Relaxed structures from a DFT study of Rh on C's site in SiC (P63mc)

They can include metastable forms and reference structures, such as a clean host or a free molecule. Learned potentials proposed many of the starting structures, and made any amorphous part.

A periodic cell (C47RhSi48, charge -1), relaxed in r2SCAN:
96
Lattice="0 0 10.0772 9.2335 5.3309 0 0 10.6619 0" pbc="T T T"
Si 0.012 5.339 0.004
Si 3.089 5.334 0.008
Si 4.629 8.003 0.003
Si 6.164 10.671 0.007
C 4.558 2.631 1.84
C 6.121 5.411 1.827
C 7.745 13.254 1.828
C 1.542 2.693 1.883
C 0.017 5.333 1.889
C 3.094 5.318 1.89
C 1.591 7.961 1.88
C 4.628 8.01 1.888
C 7.688 8.059 1.879
C 3.101 10.651 1.883
C 6.149 10.682 1.889
Rh 8.799 5.082 2.059
Si 3.059 1.766 2.499
Si 0.002 1.865 2.537
Si 4.643 4.395 2.527
Si 1.553 4.458 2.512
Si 0.032 7.112 2.504
Si 3.113 7.084 2.511
Si 6.175 7.133 2.504
Si 1.615 9.732 2.537
Si 4.636 9.778 2.511
Si 7.691 9.817 2.511
Si 6.128 12.484 2.527
Si 6.946 4.01 2.808
C 0.017 1.819 4.438
C 3.083 1.781 4.405
C 1.549 4.455 4.41
C 4.604 4.457 4.43
C 0.019 7.119 4.408
C 3.098 7.109 4.407
C 6.174 7.119 4.408
C 1.584 9.769 4.437
C 4.632 9.776 4.409
C 7.705 9.791 4.407
C 6.163 12.42 4.43
C 7.691 4.441 4.47
Si 0.026 0.015 4.997
Si 1.557 2.684 5.04
Si 4.627 2.671 5.034
Si 0.013 5.341 5.03
Si 3.078 5.345 5.046
Si 1.565 7.998 5.034
Si 4.631 8.003 5.029
Si 7.708 8.019 5.034
Si 3.103 10.668 5.04
Si 6.167 10.655 5.046
Si 6.143 5.354 5.069
Si 7.709 13.305 5.07
C 0.013 0.009 6.902
C 1.555 2.679 6.923
C 4.627 2.671 6.926
C 0.012 5.338 6.919
C 3.081 5.342 6.931
C 6.154 5.343 6.938
C 1.559 7.996 6.916
C 4.628 8.003 6.919
C 7.703 8.014 6.915
C 3.097 10.671 6.923
C 6.167 10.659 6.93
C 7.706 13.32 6.938
Si 1.557 0.899 7.538
Si 7.705 6.237 7.529
Si 0.021 8.887 7.529
Si 0.013 3.563 7.553
Si 3.09 3.566 7.558
Si 6.167 3.56 7.56
Si 1.548 6.226 7.562
Si 4.616 6.232 7.563
Si 3.092 8.893 7.552
Si 6.164 8.889 7.562
Si 7.706 11.543 7.563
Si 4.634 11.554 7.558
C 1.568 0.906 9.428
C 0.013 3.564 9.446
C 3.087 3.566 9.441
C 4.617 6.232 9.445
C 7.698 6.25 9.402
C 0.028 8.874 9.403
C 3.093 8.892 9.445
C 7.706 11.545 9.445
C 4.632 11.552 9.441
C 6.169 3.561 9.45
C 1.552 6.222 9.451
C 6.164 8.895 9.45
Si 0.016 0.011 9.986
Si 1.55 2.676 10.075
Si 4.612 2.663 10.066
Si 6.171 5.351 10.054
Si 1.555 7.998 10.072
Si 7.703 8.011 10.072
Si 3.091 10.668 10.074
Si 7.721 13.331 10.055

A periodic cell (C47RhSi48, charge +1), relaxed in r2SCAN:
96
Lattice="0 0 10.0772 9.2335 5.3309 0 0 10.6619 0" pbc="T T T"
Si 1.538 2.686 0.012
Si 4.612 2.663 0.014
Si 0 5.336 0.013
Si 3.077 5.332 0.011
Si 6.141 5.32 0.013
Si 1.555 7.989 0.013
Si 4.621 7.994 0.013
Si 7.696 8.014 0.012
Si 3.095 10.651 0.012
Si 6.156 10.661 0.011
Si 7.677 13.32 0.013
Rh 9.218 15.982 1.55
C 1.563 2.702 1.9
C 4.613 2.663 1.899
C 3.07 5.333 1.893
C 6.106 5.332 1.9
C 1.556 7.956 1.899
C 4.618 7.992 1.898
C 7.668 8.031 1.898
C 3.121 10.664 1.9
C 6.152 10.653 1.893
C 9.231 10.665 1.898
C 7.67 13.283 1.901
Si 3.079 1.778 2.535
Si 4.583 4.433 2.53
Si 1.541 4.471 2.528
Si 3.096 7.086 2.53
Si 6.149 7.108 2.534
Si 4.643 9.761 2.528
Si 7.685 9.799 2.53
Si 6.13 12.414 2.53
Si 9.229 12.433 2.534
Si 0.001 1.926 2.594
Si 7.544 4.355 2.602
Si 1.67 9.698 2.594
C 3.075 1.775 4.427
C 4.604 4.436 4.421
C 1.537 4.453 4.419
C 3.086 7.1 4.42
C 6.157 7.105 4.426
C 4.625 9.767 4.419
C 7.693 9.784 4.421
C 6.144 12.431 4.421
C 9.231 12.441 4.426
C 7.668 4.427 4.465
C 9.232 7.132 4.464
C 1.559 9.76 4.464
Si -0.001 -0.001 5.024
Si 1.551 2.685 5.047
Si -0.001 5.333 5.048
Si 6.129 5.331 5.05
Si 1.55 7.975 5.047
Si 4.619 7.994 5.048
Si 7.682 8.016 5.047
Si 3.101 10.662 5.047
Si 7.682 13.304 5.05
Si 4.614 2.663 5.051
Si 3.076 5.33 5.051
Si 6.154 10.661 5.051
C 1.545 2.689 6.925
C 4.616 2.665 6.938
C 0 5.332 6.937
C 3.078 5.33 6.937
C 6.132 5.325 6.928
C 1.554 7.979 6.926
C 4.617 7.995 6.936
C 7.687 8.018 6.926
C 3.102 10.655 6.926
C 6.155 10.662 6.937
C 7.678 13.309 6.928
C 9.232 5.33 6.977
Si 1.601 0.924 7.498
Si 7.635 6.254 7.501
Si 0 8.815 7.502
Si 0 3.56 7.566
Si 3.087 3.562 7.573
Si 6.15 3.55 7.567
Si 1.542 6.207 7.573
Si 4.605 6.224 7.573
Si 3.084 8.881 7.566
Si 6.147 8.893 7.572
Si 7.693 11.537 7.574
Si 4.629 11.553 7.573
Si 0.007 0.005 9.422
C 1.597 0.922 9.405
C 7.645 6.249 9.411
C 0 8.827 9.412
C 0.001 3.556 9.461
C 3.082 3.558 9.464
C 6.155 3.553 9.462
C 1.541 6.218 9.463
C 4.615 6.22 9.464
C 3.08 8.884 9.461
C 6.155 8.887 9.463
C 7.694 11.548 9.465
C 4.622 11.551 9.464

A periodic cell (C47RhSi48, atomic moments summing to 0.4 μB), relaxed in r2SCAN:
96
Lattice="0 0 10.0772 9.2335 5.3309 0 0 10.6619 0" pbc="T T T"
Si 0.01 5.336 0.001
Si 4.627 8.002 0
C 6.097 5.378 1.847
C 7.706 13.252 1.848
C 1.558 2.698 1.882
C 4.595 2.653 1.868
C 0.009 5.336 1.889
C 3.071 5.333 1.881
C 1.575 7.963 1.88
C 4.626 8.001 1.888
C 7.684 8.044 1.879
C 3.115 10.661 1.882
C 6.152 10.655 1.881
Rh 8.866 5.119 2.029
Si 3.07 1.773 2.513
Si 0.014 1.892 2.547
Si 4.581 4.429 2.517
Si 1.544 4.462 2.514
Si 0.021 7.11 2.519
Si 3.103 7.092 2.514
Si 6.169 7.125 2.518
Si 1.646 9.727 2.548
Si 4.637 9.768 2.514
Si 7.694 9.802 2.514
Si 6.126 12.414 2.517
Si 7.038 4.063 2.772
C 0.016 1.819 4.44
C 3.084 1.78 4.41
C 1.548 4.455 4.409
C 4.61 4.452 4.417
C 0.013 7.118 4.415
C 3.095 7.108 4.408
C 6.171 7.114 4.414
C 1.583 9.767 4.44
C 4.632 9.775 4.409
C 7.703 9.788 4.408
C 6.16 12.428 4.417
C 7.679 4.433 4.47
Si 0.026 0.015 5.002
Si 1.557 2.685 5.046
Si 4.623 2.669 5.037
Si 0.01 5.337 5.035
Si 3.078 5.343 5.044
Si 1.562 7.995 5.04
Si 4.628 8.002 5.035
Si 7.705 8.017 5.04
Si 3.104 10.668 5.046
Si 6.166 10.656 5.044
Si 6.138 5.354 5.073
Si 7.705 13.3 5.073
C 0.01 0.006 6.905
C 1.555 2.679 6.924
C 4.627 2.671 6.924
C 0.01 5.335 6.922
C 3.083 5.338 6.928
C 6.152 5.34 6.937
C 1.556 7.995 6.919
C 4.626 8.003 6.922
C 7.702 8.011 6.919
C 3.098 10.668 6.924
C 6.165 10.662 6.928
C 7.701 13.319 6.938
Si 1.56 0.901 7.533
Si 7.7 6.235 7.529
Si 0.016 8.881 7.529
Si 0.012 3.56 7.554
Si 3.091 3.564 7.558
Si 6.164 3.558 7.558
Si 1.546 6.224 7.559
Si 4.615 6.232 7.562
Si 3.09 8.891 7.555
Si 6.163 8.888 7.559
Si 7.705 11.543 7.562
Si 4.632 11.556 7.557
C 1.572 0.907 9.421
C 0.012 3.561 9.449
C 3.089 3.565 9.447
C 1.548 6.222 9.448
C 4.619 6.23 9.448
C 7.691 6.244 9.409
C 0.019 8.869 9.409
C 3.09 8.891 9.449
C 6.163 8.892 9.448
C 7.705 11.546 9.448
C 4.632 11.554 9.446
C 6.165 3.559 9.45
Si 0.022 0.013 9.951
Si 1.55 2.676 10.071
Si 4.618 2.666 10.067
Si 3.084 5.337 10.074
Si 6.164 5.341 10.052
Si 1.553 7.997 10.07
Si 7.703 8.008 10.069
Si 3.092 10.667 10.071
Si 6.164 10.664 10.074
Si 7.708 13.329 10.052

A periodic cell (C47RhSi48, charge -1), relaxed in r2SCAN:
96
Lattice="0 0 10.0772 9.2335 5.3309 0 0 10.6619 0" pbc="T T T"
Si 4.614 2.667 0.013
Si 0.002 5.336 0.006
Si 3.079 5.327 0.012
Si 6.152 5.328 0.007
Si 1.537 7.999 0.012
Si 4.622 7.999 0.013
Si 3.083 10.659 0.007
Si 6.156 10.658 0.012
Si 7.7 13.328 0.012
Si 0.003 1.776 1.681
C 1.629 2.716 1.881
C 0.001 5.323 1.902
C 3.087 5.341 1.898
C 6.163 5.335 1.903
C 1.543 7.986 1.898
C 4.607 8 1.899
C 7.613 8.044 1.882
C 0.001 10.563 1.882
C 3.073 10.665 1.903
C 6.15 10.67 1.897
C 4.631 13.33 1.898
C 7.694 13.315 1.899
Si 3.092 1.786 2.54
Si 1.554 4.449 2.54
Si 4.618 4.443 2.528
Si 0.001 7.105 2.528
Si 3.078 7.109 2.526
Si 6.141 7.116 2.54
Si 1.538 9.756 2.54
Si 4.616 9.774 2.528
Si 7.68 9.78 2.539
Si 6.157 12.437 2.526
Si 7.694 15.087 2.54
Rh 9.232 7.107 3.968
C 4.615 4.441 4.422
C 1.56 4.478 4.434
C 0 7.108 4.423
C 3.078 7.111 4.422
C 6.112 7.107 4.434
C 1.56 9.738 4.433
C 4.618 9.773 4.423
C 7.675 9.808 4.433
C 3.12 12.438 4.434
C 6.158 12.436 4.422
C 7.673 15.066 4.434
Si 0.001 5.334 5.043
Si 6.153 5.328 5.044
Si 3.082 10.66 5.043
Si 1.615 2.708 5.104
Si 3.093 5.345 5.052
Si 1.544 7.976 5.052
Si 4.596 8.002 5.051
Si 7.616 8.04 5.105
Si -0.001 10.572 5.104
Si 6.142 10.676 5.051
Si 4.636 13.332 5.052
Si 7.69 13.305 5.051
C 0.001 5.338 6.924
C 3.084 5.335 6.938
C 6.148 5.325 6.925
C 1.541 7.989 6.938
C 4.612 7.998 6.938
C 3.085 10.657 6.924
C 6.15 10.665 6.937
C 4.623 13.329 6.938
C 7.693 13.319 6.938
C 1.558 2.676 6.968
C 7.675 8.007 6.968
C 0 10.639 6.969
Si 0.001 3.568 7.558
Si 3.097 3.564 7.583
Si 1.542 6.216 7.572
Si 4.62 6.222 7.572
Si 7.682 6.211 7.557
Si 0.001 8.863 7.583
Si 3.076 8.885 7.572
Si 6.139 8.895 7.585
Si 1.553 11.542 7.558
Si 7.695 11.546 7.571
Si 4.616 11.552 7.572
Si 6.16 14.215 7.572
C 0.003 3.596 9.426
C 7.66 6.197 9.423
C 1.577 11.53 9.427
C 3.088 3.559 9.456
C 1.546 6.222 9.466
C 4.616 6.223 9.466
C 0.003 8.875 9.456
C 3.08 8.882 9.466
C 6.15 8.89 9.457
C 4.622 11.554 9.466
C 7.693 11.551 9.465
C 6.159 14.212 9.466
Si 0.001 0.029 10.059
Si 1.517 2.652 10.06
Si 7.723 7.979 10.059

A periodic cell (C47RhSi48, charge +1), relaxed in r2SCAN:
96
Lattice="0 0 10.0772 9.2335 5.3309 0 0 10.6619 0" pbc="T T T"
Si 0 5.328 0.002
Si 3.088 5.339 0.006
Si 6.16 5.333 0.003
Si 1.542 7.984 0.004
Si 4.607 8 0.005
Si 3.077 10.662 0.002
Si 6.148 10.668 0.005
Si 4.629 13.33 0.006
Si 7.692 13.316 0.006
C 1.572 2.684 1.838
C 7.664 8.013 1.837
C 0.001 10.625 1.837
C 0.001 5.324 1.894
C 3.085 5.334 1.889
C 6.162 5.333 1.896
C 1.539 7.987 1.887
C 4.611 7.999 1.889
C 3.073 10.663 1.895
C 6.149 10.663 1.888
C 4.625 13.331 1.89
C 7.696 13.319 1.889
Si 0.001 1.776 2.271
Si 3.086 1.782 2.507
Si 1.548 4.446 2.508
Si 4.621 4.444 2.518
Si -0.001 7.102 2.518
Si 3.077 7.108 2.516
Si 6.148 7.114 2.508
Si 1.536 9.762 2.506
Si 4.612 9.773 2.518
Si 7.685 9.775 2.507
Si 6.156 12.436 2.515
Si 7.696 15.094 2.508
C 4.625 4.447 4.414
C 1.572 4.493 4.406
C -0.001 7.099 4.414
C 3.079 7.111 4.408
C 6.097 7.108 4.407
C 1.571 9.722 4.405
C 4.61 9.777 4.414
C 7.668 9.825 4.406
C 3.138 12.439 4.405
C 6.159 12.435 4.408
C 7.665 15.053 4.408
Rh 0.001 1.773 4.473
Si 0.005 5.33 5.042
Si 6.157 5.332 5.044
Si 3.11 5.359 5.043
Si 1.548 7.952 5.043
Si 4.574 8.011 5.041
Si 3.079 10.662 5.042
Si 6.124 10.69 5.044
Si 4.658 13.341 5.044
Si 7.686 13.282 5.042
Si 1.788 2.809 5.142
Si 7.443 8.142 5.144
Si 0.002 10.366 5.146
C 0.001 5.328 6.923
C 3.089 5.337 6.928
C 6.157 5.332 6.924
C 1.539 7.983 6.927
C 4.607 8.002 6.926
C 3.077 10.661 6.923
C 6.147 10.668 6.928
C 4.629 13.332 6.929
C 7.694 13.315 6.927
C 1.571 2.682 6.982
C 7.668 8.013 6.983
C 0.001 10.627 6.984
Si 0.003 3.566 7.561
Si 3.119 3.577 7.589
Si 1.545 6.21 7.564
Si 4.623 6.228 7.564
Si 7.686 6.213 7.56
Si 0.002 8.838 7.588
Si 3.069 8.884 7.563
Si 6.119 8.907 7.587
Si 1.552 11.544 7.56
Si 7.693 11.542 7.564
Si 4.613 11.558 7.563
Si 6.167 14.216 7.565
C 0.003 3.555 9.447
C 7.696 6.218 9.445
C 1.544 11.549 9.446
C 3.106 3.569 9.46
C 1.543 6.211 9.456
C 4.625 6.226 9.455
C 0.001 8.854 9.458
C 3.072 8.886 9.455
C 6.132 8.899 9.457
C 7.693 11.543 9.456
C 4.614 11.556 9.455
C 6.165 14.219 9.456
Si 1.56 2.675 10.036
Si 7.676 8.007 10.033
Si 0.002 10.638 10.034

A periodic cell (C47RhSi48, charge -3), relaxed in r2SCAN:
96
Lattice="0 0 10.0772 9.2335 5.3309 0 0 10.6619 0" pbc="T T T"
Si 6.167 5.336 0
Si 1.539 7.978 0.008
Si 4.61 8.001 0.009
Si 6.139 10.669 0.008
Si 7.695 13.318 0.008
C 1.579 2.687 1.798
C 7.653 8.005 1.839
C 9.221 15.948 1.838
C 3.078 5.332 1.876
C 6.163 5.334 1.88
C 1.532 7.98 1.889
C 4.601 7.992 1.887
C 9.215 10.649 1.88
C 3.059 10.652 1.88
C 6.139 10.662 1.888
C 4.619 13.327 1.876
C 7.684 13.312 1.887
Si 0.001 1.774 2.321
Si 3.057 1.782 2.49
Si 1.534 4.421 2.488
Si 4.615 4.442 2.505
Si 3.069 7.1 2.52
Si 6.144 7.116 2.513
Si 1.508 9.758 2.526
Si 4.601 9.763 2.519
Si 7.666 9.753 2.526
Si 6.144 12.433 2.52
Si 9.217 12.428 2.52
Si 7.697 15.088 2.512
C 1.496 4.504 4.362
C 4.646 4.46 4.38
C 3.072 7.09 4.414
C 6.112 7.106 4.406
C 1.522 9.712 4.411
C 4.587 9.761 4.412
C 7.633 9.788 4.411
C 3.11 12.371 4.361
C 6.136 12.44 4.414
C 9.21 12.419 4.413
C 7.671 15.064 4.405
Rh 0.381 1.996 4.495
Si 6.163 5.334 5.024
Si 1.528 7.952 5.033
Si 4.591 7.992 5.03
Si 3.038 10.637 5.024
Si 9.193 10.638 5.025
Si 6.113 10.674 5.032
Si 7.678 13.305 5.03
Si 4.587 2.698 5.059
Si 3.091 5.289 5.059
Si 7.61 8.004 5.08
Si 9.198 15.914 5.079
Si 2.198 3.046 5.332
C 6.143 5.322 6.921
C 1.527 7.979 6.923
C 4.605 8.005 6.921
C 9.219 10.647 6.919
C 3.058 10.656 6.918
C 6.134 10.658 6.923
C 7.697 13.312 6.921
C 1.516 2.652 7.034
C 3.078 5.379 6.95
C 7.642 8.001 6.971
C 4.659 13.303 6.95
C 9.213 15.944 6.969
Si 3.115 3.575 7.515
Si 1.533 6.213 7.56
Si 4.614 6.232 7.565
Si 7.686 6.213 7.552
Si 3.061 8.876 7.554
Si 6.129 8.895 7.569
Si 9.207 8.87 7.557
Si 1.515 11.533 7.557
Si 4.609 11.547 7.561
Si 7.679 11.538 7.554
Si 6.167 14.206 7.565
Si 9.23 14.186 7.568
C 3.119 3.577 9.422
C 7.693 6.217 9.439
C 3.072 8.881 9.449
C 9.227 8.892 9.442
C 1.542 11.54 9.442
C 7.688 11.546 9.448
C 1.539 6.21 9.453
C 4.632 6.231 9.456
C 0.006 8.859 9.452
C 6.137 8.901 9.453
C 4.608 11.554 9.453
C 6.175 14.222 9.456
Si 1.559 2.677 10.026
Si 4.621 2.675 10.073
Si 3.088 5.329 10.073
Si 7.69 7.992 10.061
Si 3.069 10.661 10.076
Si 9.229 10.653 10.076
Si 9.228 15.988 10.061

A periodic cell (C47RhSi48, charge -2, atomic moments summing to 0.3 μB), relaxed in r2SCAN:
96
Lattice="0 0 10.0772 9.2335 5.3309 0 0 10.6619 0" pbc="T T T"
Si 6.162 5.333 -0.001
Si 1.532 7.978 0.003
Si 4.606 7.996 0.004
Si 6.137 10.664 0.003
Si 7.69 13.317 0.004
C 1.565 2.68 1.81
C 7.658 8.002 1.845
C 9.221 15.955 1.845
C 3.077 5.329 1.874
C 6.159 5.332 1.879
C 1.531 7.98 1.886
C 4.601 7.991 1.886
C 3.059 10.65 1.878
C 6.138 10.661 1.885
C 9.214 10.651 1.878
C 4.616 13.325 1.874
C 7.683 13.314 1.886
Si 9.226 7.102 2.368
Si 3.061 1.776 2.489
Si 1.531 4.428 2.489
Si 4.616 4.441 2.505
Si 3.068 7.097 2.522
Si 6.145 7.111 2.513
Si 1.515 9.757 2.521
Si 4.6 9.766 2.518
Si 7.669 9.76 2.521
Si 6.142 12.434 2.523
Si 9.219 12.427 2.519
Si 7.692 15.091 2.513
C 1.502 4.504 4.36
C 4.651 4.462 4.379
C 3.076 7.091 4.415
C 6.119 7.109 4.407
C 1.532 9.713 4.41
C 4.595 9.763 4.41
C 7.64 9.797 4.41
C 3.111 12.375 4.359
C 6.139 12.443 4.415
C 9.215 12.425 4.411
C 7.676 15.07 4.407
Rh 0.394 2.002 4.533
Si 6.164 5.335 5.026
Si 1.534 7.954 5.033
Si 4.594 7.994 5.031
Si 3.048 10.639 5.025
Si 9.2 10.646 5.025
Si 6.117 10.677 5.033
Si 7.681 13.307 5.031
Si 4.596 2.701 5.061
Si 3.099 5.296 5.06
Si 7.611 8.019 5.073
Si 9.211 15.907 5.073
Si 2.225 3.061 5.336
C 6.146 5.324 6.922
C 1.527 7.981 6.922
C 4.605 8.004 6.92
C 9.221 10.648 6.917
C 3.061 10.656 6.917
C 6.137 10.657 6.922
C 7.695 13.313 6.92
C 1.508 2.647 7.025
C 3.079 5.379 6.953
C 7.645 8 6.965
C 4.659 13.303 6.953
C 9.212 15.947 6.964
Si 3.11 3.571 7.513
Si 1.534 6.215 7.56
Si 4.615 6.234 7.564
Si 7.686 6.213 7.554
Si 3.062 8.875 7.551
Si 6.127 8.893 7.565
Si 9.207 8.873 7.555
Si 1.516 11.531 7.555
Si 4.611 11.546 7.56
Si 7.679 11.54 7.551
Si 6.169 14.205 7.564
Si 9.227 14.185 7.565
C 3.106 3.569 9.424
C 7.69 6.216 9.442
C 3.067 8.876 9.447
C 9.221 8.887 9.443
C 1.535 11.537 9.443
C 7.682 11.544 9.447
C 1.531 6.206 9.453
C 4.626 6.225 9.456
C 6.133 8.895 9.45
C 4.603 11.548 9.453
C 6.166 14.22 9.456
C 9.232 14.189 9.45
Si 1.552 2.673 10.027
Si 4.615 2.671 10.069
Si 3.082 5.325 10.069
Si 7.681 7.995 10.058
Si 3.064 10.655 10.073
Si 9.221 10.652 10.073
Si 9.225 15.98 10.058

A periodic cell (C47RhSi48, atomic moments summing to 0.4 μB), relaxed in r2SCAN:
96
Lattice="0 0 10.0772 9.2335 5.3309 0 0 10.6619 0" pbc="T T T"
Si 0.001 5.332 0.011
Si 3.085 5.334 0.013
Si 6.156 5.33 0.011
Si 1.54 7.989 0.013
Si 4.613 8 0.014
Si 3.081 10.66 0.012
Si 6.151 10.665 0.014
Si 4.624 13.33 0.014
Si 7.696 13.32 0.014
Si 0.002 1.776 1.834
C 1.613 2.707 1.852
C 0.001 5.324 1.904
C 3.088 5.338 1.898
C 6.162 5.333 1.904
C 1.541 7.985 1.898
C 4.608 8 1.899
C 7.625 8.036 1.852
C 0.001 10.579 1.852
C 3.074 10.664 1.904
C 6.149 10.668 1.898
C 4.629 13.331 1.899
C 7.695 13.316 1.899
Si 4.619 4.443 2.532
Si 1.552 4.452 2.533
Si 0 7.103 2.532
Si 3.078 7.108 2.529
Si 6.141 7.112 2.533
Si 1.541 9.757 2.533
Si 4.614 9.774 2.532
Si 7.683 9.782 2.533
Si 3.093 12.443 2.533
Si 6.157 12.437 2.529
Si 7.691 15.088 2.533
Rh 0 1.776 4.082
C 4.621 4.444 4.425
C 1.563 4.477 4.428
C 0 7.103 4.425
C 3.078 7.111 4.422
C 6.113 7.11 4.429
C 1.558 9.735 4.428
C 4.613 9.774 4.426
C 7.672 9.807 4.428
C 3.121 12.44 4.428
C 6.158 12.434 4.422
C 7.675 15.064 4.429
Si 0.002 5.33 5.048
Si 6.157 5.33 5.048
Si 3.079 10.661 5.047
Si 1.657 2.732 5.128
Si 3.098 5.348 5.051
Si 1.544 7.97 5.052
Si 4.59 8.004 5.051
Si 7.577 8.063 5.129
Si 0 10.525 5.129
Si 6.137 10.678 5.052
Si 4.642 13.334 5.052
Si 7.689 13.299 5.051
C 0.001 5.332 6.931
C 3.086 5.336 6.937
C 6.154 5.329 6.932
C 1.54 7.986 6.937
C 4.609 8 6.937
C 3.08 10.66 6.931
C 6.149 10.666 6.937
C 4.626 13.33 6.937
C 7.694 13.317 6.937
C 1.566 2.679 6.983
C 7.67 8.01 6.985
C 0.001 10.631 6.985
Si 0.002 3.564 7.563
Si 3.108 3.57 7.584
Si 1.544 6.213 7.571
Si 4.621 6.225 7.571
Si 7.687 6.213 7.563
Si 0.002 8.851 7.583
Si 3.073 8.884 7.571
Si 6.129 8.901 7.583
Si 1.55 11.544 7.563
Si 7.694 11.544 7.571
Si 4.615 11.555 7.571
Si 6.163 14.215 7.571
C 0.003 3.571 9.445
C 7.682 6.211 9.443
C 1.557 11.541 9.445
C 3.103 3.567 9.457
C 1.545 6.215 9.466
C 4.622 6.225 9.466
C 0.002 8.857 9.456
C 3.075 8.884 9.466
C 6.135 8.899 9.456
C 7.693 11.546 9.466
C 4.617 11.556 9.466
C 6.164 14.215 9.466
Si 1.555 2.673 10.038
Si 7.682 8.004 10.038
Si 0.001 10.645 10.037

A periodic cell (C47RhSi48, charge +1), relaxed in r2SCAN:
96
Lattice="0 0 10.0772 9.2335 5.3309 0 0 10.6619 0" pbc="T T T"
Si 1.539 2.682 0
Si 4.612 2.664 0.008
Si -0.001 5.336 0.009
Si 3.076 5.334 0.003
Si 6.142 5.324 0
Si 1.55 7.991 -0.001
Si 4.619 7.996 0.009
Si 3.09 10.656 0.001
Si 6.156 10.661 0.002
Si 7.681 13.321 0.001
Rh 0.003 10.659 1.765
C 1.568 2.712 1.891
C 4.609 2.663 1.896
C 3.072 5.336 1.886
C 6.099 5.334 1.89
C 1.559 7.948 1.889
C 4.621 7.994 1.896
C 7.661 8.04 1.888
C 3.132 10.667 1.892
C 6.154 10.655 1.885
C 9.232 10.669 1.897
C 7.668 13.278 1.891
Si 3.076 1.778 2.537
Si 4.577 4.433 2.527
Si 1.547 4.482 2.527
Si 3.103 7.082 2.528
Si 6.151 7.107 2.534
Si 4.654 9.763 2.526
Si 7.684 9.809 2.527
Si 6.125 12.411 2.527
Si 9.23 12.437 2.535
Si 7.489 4.325 2.611
Si 9.232 7.345 2.611
Si 1.748 9.653 2.615
C 3.072 1.775 4.426
C 4.604 4.438 4.418
C 1.538 4.454 4.417
C 3.086 7.102 4.418
C 6.158 7.106 4.424
C 4.625 9.769 4.417
C 7.692 9.785 4.417
C 6.144 12.431 4.417
C 9.231 12.444 4.426
C 7.658 4.423 4.462
C 9.232 7.145 4.463
C 1.569 9.756 4.465
Si 4.614 2.664 5.048
Si 9.231 5.331 5.008
Si 4.619 7.996 5.048
Si 9.232 10.665 5.048
Si 1.552 2.688 5.056
Si 3.076 5.332 5.05
Si 6.127 5.334 5.056
Si 1.549 7.973 5.056
Si 7.679 8.019 5.055
Si 3.104 10.665 5.057
Si 6.155 10.661 5.05
Si 7.681 13.304 5.057
C 1.545 2.684 6.929
C 4.616 2.666 6.934
C -0.001 5.331 6.934
C 3.077 5.331 6.935
C 6.136 5.329 6.93
C 9.232 5.332 6.924
C 1.549 7.983 6.931
C 4.615 7.997 6.934
C 7.688 8.014 6.93
C 3.095 10.66 6.93
C 6.155 10.662 6.935
C 7.682 13.313 6.931
Si 1.571 0.908 7.508
Si 7.662 6.239 7.507
Si 9.232 14.18 7.507
Si 0 3.559 7.563
Si 3.086 3.56 7.57
Si 6.152 3.553 7.563
Si 1.54 6.211 7.569
Si 4.608 6.224 7.569
Si 3.082 8.884 7.563
Si 6.148 8.89 7.569
Si 7.694 11.541 7.569
Si 4.626 11.555 7.569
C 1.585 0.917 9.406
C 7.65 6.246 9.405
C -0.001 8.837 9.405
C 0 3.558 9.458
C 3.081 3.56 9.46
C 6.154 3.554 9.458
C 1.539 6.218 9.459
C 4.613 6.223 9.46
C 3.079 8.886 9.458
C 6.152 8.888 9.459
C 7.695 11.548 9.46
C 4.622 11.553 9.46
Si 9.232 5.334 9.656
Si 7.693 8.012 10.076
